Relaxed structures: Cr2Hf2C3

Films of Cr2Hf2C3 with (001) faces were cut to different thicknesses. Each has the bulk's composition, and bare surfaces. Indices refer to the conventional cell of the ordered crystal (C2/m). The in-plane lattice was held at the bulk's, and all atoms relaxed.

The (001) surface of Cr2Hf2C3 (C2/m), 4.8 Å film, spin-polarized, relaxed in PBEsol:
7
Lattice="3.0762 -0.0003 0 -1.5384 5.3299 0 0 0 16.2412" pbc="T T F"
Cr 1.539 2.422 6.626
C 0.001 1.275 6.716
Hf 0.001 5 7.308
C 1.539 3.508 8.121
Hf 0.001 2.017 8.933
C 1.539 0.412 9.525
Cr 1.538 4.594 9.615

The (001) surface of Cr2Hf2C3 (C2/m), 4.8 Å film, spin-polarized, relaxed in r2SCAN (doubtful):
7
Lattice="3.1037 -0.0001 0 -1.5519 5.3567 0 0 0 16.2412" pbc="T T F"
Cr 1.553 2.386 6.417
C 0.001 1.206 6.737
Hf 0.001 4.998 7.367
C 1.553 3.526 8.121
Hf 0.001 2.054 8.874
C 1.553 0.489 9.504
Cr 1.553 4.666 9.825

The (001) surface of Cr2Hf2C3 (C2/m), 9.7 Å film, spin-polarized, relaxed in PBEsol:
14
Lattice="3.0762 -0.0002 0 -1.5384 5.3299 0 0 0 21.087" pbc="T T F"
Cr 1.539 2.45 6.581
C 0.001 1.295 6.746
Hf 0.001 5.021 7.344
C 1.539 3.506 8.095
Hf 0.001 2.049 8.984
C 1.539 0.428 9.401
Cr 1.539 4.551 9.747
Cr 1.539 0.644 11.34
C 1.539 4.767 11.686
Hf 0.001 3.147 12.103
C 1.539 1.689 12.992
Hf 0.001 0.174 13.743
C 0.001 3.901 14.341
Cr 1.539 2.745 14.506

The (001) surface of Cr2Hf2C3 (C2/m), 9.7 Å film, spin-polarized, relaxed in r2SCAN (doubtful):
14
Lattice="3.1037 0 0 -1.5518 5.3567 0 0 0 21.087" pbc="T T F"
Cr 1.553 2.409 6.468
C 0.001 1.227 6.694
Hf 0.001 5.023 7.335
C 1.553 3.515 8.061
Hf 0.001 2.054 8.933
C 1.553 0.423 9.389
Cr 1.553 4.557 9.753
Cr 1.553 0.664 11.334
C 1.553 4.799 11.698
Hf 0.001 3.167 12.154
C 1.553 1.707 13.026
Hf 0.001 0.198 13.752
C 0.001 3.995 14.393
Cr 1.553 2.812 14.619

The (001) surface of Cr2Hf2C3 (C2/m), 14.5 Å film, spin-polarized, relaxed in PBEsol:
21
Lattice="3.0762 -0.0002 0 -1.5384 5.3299 0 0 0 25.9328" pbc="T T F"
Cr 1.54 2.443 6.575
C 0.002 1.285 6.746
Hf 0.001 5.021 7.351
C 1.54 3.498 8.094
Hf 0.002 2.044 8.981
C 1.54 0.423 9.403
Cr 1.539 4.542 9.747
Cr 1.54 0.636 11.342
C 1.54 4.777 11.69
Hf 0.001 3.161 12.143
C 1.54 1.687 12.966
Hf 0.002 0.213 13.79
C 0.001 3.926 14.243
Cr 1.539 2.737 14.591
Cr 0.001 4.161 16.186
C 1.539 2.951 16.53
Hf 0.001 1.33 16.951
C 0.001 5.205 17.839
Hf 1.539 3.682 18.582
C 0.001 2.089 19.187
Cr 1.539 0.93 19.358

The (001) surface of Cr2Hf2C3 (C2/m), 14.5 Å film, spin-polarized, relaxed in r2SCAN (doubtful):
21
Lattice="3.1037 0 0 -1.5518 5.3567 0 0 0 25.9328" pbc="T T F"
Cr 1.553 2.38 6.409
C 0.002 1.2 6.647
Hf 0.002 4.99 7.299
C 1.554 3.481 8.003
Hf 0.002 2.034 8.861
C 1.553 0.417 9.347
Cr 1.554 4.546 9.711
Cr 1.553 0.653 11.316
C 1.554 4.805 11.679
Hf 0.002 3.182 12.155
C 1.553 1.695 12.966
Hf 0.002 0.208 13.777
C 0.002 3.942 14.254
Cr 1.554 2.737 14.617
Cr 0.002 4.201 16.221
C 1.554 2.974 16.586
Hf 0.002 1.357 17.072
C 0.002 5.267 17.93
Hf 1.554 3.757 18.633
C 0.002 2.191 19.286
Cr 1.554 1.011 19.524
